Relaxed structures from a DFT study of these cases:
- a full inhibitor layer of (dimethylamino)trimethylsilane (bound by SiMe3(NMe2) → SiC3H9* + C2H6N*) on bare C54-TiSi2(001)
- an inhibitor layer of (dimethylamino)trimethylsilane (bound by SiMe3(NMe2) → SiC3H9* + C2H6N*) on bare C54-TiSi2(001)

They can include metastable forms and reference structures, such as a clean host or a free molecule. Learned potentials proposed many of the starting structures, and made any amorphous part.

A slab (C5H15NSi65Ti32), relaxed in r2SCAN+rVV10 with the first 48 atoms held:
118
Lattice="12.5473 0 0 -1.763 12.492 0 0 0 22.5" pbc="T T F"
Si 4.962 0.254 6
Ti 2.242 0.781 6
Si 12.07 1.307 6
Si 9.447 1.816 6
Ti 6.727 2.342 6
Si 4.008 2.869 6
Si 1.384 3.377 6
Ti 11.212 3.904 6
Si 8.493 4.43 6
Si 5.869 4.939 6
Ti 3.15 5.465 6
Si 0.43 5.992 6
Si 10.354 6.5 6
Ti 7.634 7.027 6
Si 4.915 7.553 6
Si 2.292 8.062 6
Ti -0.428 8.588 6
Si 9.4 9.115 6
Si 6.776 9.623 6
Ti 4.057 10.15 6
Si 1.338 10.676 6
Si -1.286 11.184 6
Ti 8.542 11.711 6
Si 5.822 12.238 6
Ti 0 0 8.127
Si 9.828 0.527 8.127
Si 7.204 1.035 8.127
Ti 4.485 1.562 8.127
Si 1.765 2.088 8.127
Si 11.689 2.596 8.127
Ti 8.97 3.123 8.127
Si 6.25 3.65 8.127
Si 3.627 4.158 8.127
Ti 0.907 4.684 8.127
Si 10.735 5.211 8.127
Si 8.112 5.719 8.127
Ti 5.392 6.246 8.127
Si 2.673 6.773 8.127
Si 0.049 7.281 8.127
Ti 9.877 7.808 8.127
Si 7.158 8.334 8.127
Si 4.534 8.842 8.127
Ti 1.815 9.369 8.127
Si -0.905 9.896 8.127
Si 9.019 10.404 8.127
Ti 6.299 10.931 8.127
Si 3.58 11.457 8.127
Si 0.956 11.965 8.127
Ti 6.26 0.004 10.246
Ti -0.861 6.227 10.222
Si 7.203 12.011 10.214
Si 3.531 0.569 10.289
Si 0.923 1.051 10.292
Si 8.017 2.09 10.265
Si 5.427 2.559 10.288
Ti 2.706 3.117 10.251
Si -0.017 3.652 10.329
Si 9.932 4.143 10.264
Ti 7.194 4.683 10.333
Si 4.483 5.175 10.259
Si 1.859 5.663 10.297
Si 8.962 6.768 10.259
Si 6.31 7.283 10.27
Si 0.902 8.325 10.281
Si 10.833 8.814 10.301
Si 5.346 9.958 10.266
Si 2.72 10.444 10.257
Ti 0.034 10.922 10.295
Si 9.879 11.437 10.271
Ti 10.757 1.575 10.357
Ti 3.613 7.809 10.353
Ti 8.092 9.341 10.388
Si 11.248 0.085 12.348
Ti 9.418 5.458 12.345
Si 11.217 7.433 12.345
Ti 5.747 8.622 12.321
Si 7.45 10.853 12.253
Ti 8.477 0.768 12.385
Si 5.794 1.208 12.434
Si 3.199 1.927 12.441
Si 7.763 3.279 12.391
Ti 5.035 3.869 12.395
Si 2.29 4.363 12.45
Si -0.449 5.012 12.419
Si 6.721 6.204 12.441
Si 4.161 6.284 12.39
Ti 1.425 6.994 12.389
Si 3.026 9.32 12.382
Si 0.452 9.482 12.411
Ti 2.166 11.749 12.407
Si -0.509 12.279 12.384
Ti 0.493 2.338 12.508
Si 10.272 2.93 12.55
Ti 10.277 10.117 12.482
Si 4.874 11.249 12.456
Si 8.687 7.94 12.603
N 9.108 8.902 14.182
H 7.183 9.819 14.333
H 0.431 1.368 14.741
H 10.895 7.869 14.719
Si 10.728 2.568 14.837
H 0.659 3.156 14.756
C 7.971 9.402 14.97
C 0.042 2.321 15.132
H 10.19 0.155 15.236
C 10.001 8.286 15.181
H 8.735 1.159 15.382
H 10.756 5.003 15.353
C 9.809 1.11 15.605
H 9.144 4.312 15.621
H 7.535 8.592 15.569
H 8.286 10.201 15.648
C 10.217 4.134 15.743
H 9.487 7.482 15.725
H 10.312 9.045 15.906
H 0.262 2.292 16.203
H 9.904 1.115 16.696
H 10.426 4.059 16.815
